Crystal record: Tl4RuO4 (C2/m)

This crystal was modelled from Cs4RuO4 (C2/m; itself a constructed crystal) by replacing Cs by Tl.

Method
VASP relaxed the cell in r2SCAN, with PBE PAW potentials (O, Ru_pv, Tl_d), a 520 eV cutoff, Gaussian smearing of 0.1 eV. A copy was also relaxed with PBEsol (VASP) and the machine-learned potential MACE-MPA-0.

Computing times, on virtual CPUs of a shared Intel Xeon server
Method | k-points | One run
r2SCAN (VASP) | 6×6×5 | not given
r2SCAN (GPAW) | 6×6×5 | 21 min on 8 CPUs
PBEsol (VASP) | 6×6×5 | not given
rMS-RPBEl (VASP) | 6×6×5 | not given
rSCAN (VASP) | 6×6×5 | not given
HSE06 (VASP) | 4×4×3 | not given
MACE-MPA-0 | n/a | under 1 s on 1 CPU
One run is the wall time to compute the 9-atom cell from scratch, at fixed geometry with those k-points, plus any analysis of its bands, orbitals and charges, which differs between methods.

The cell's proportions changed by 71% as it relaxed. r2SCAN tends to overstate a metal's moments. The density of states is a broadened average over interpolated bands, and can be 20% or more from the value at the Fermi level itself. The spins were started parallel, and another order may lie lower.

Structure
The crystal is monoclinic, C2/m (No. 12), with a = 10.872 Å, b = 5.748 Å, c = 7.747 Å, β = 128.9°. Its sites are O 8j (0.4231, 0.269, 0.087); Ru 2a (0, 0, 0); Tl 4i (0.7923, 0, 0.200), 4i (0.5935, 0, 0.385).

Properties
Method | Formation energy (eV/atom) | Spin moment per atom (μB) | Volume per atom (Å³) | Density of states at E_F (states/eV per atom)
r2SCAN | −0.761 | 0.22 | 20.92 | 0.23
PBEsol | −0.638 | 0.22 | 19.06 | 0.37
MACE-MPA-0 | −0.738 | n/a | 23.04 | n/a

It has no band gap in r2SCAN, and the states at the Fermi level are mainly Ru d and O p. PBEsol+DMFT in the program w2dynamics has no result, as its moments came out too far above those with which the cell was relaxed.

Stability
At 0 K, MACE-MPA-0 finds it unstable, with imaginary vibration at the zone centre (down to 71i cm⁻¹).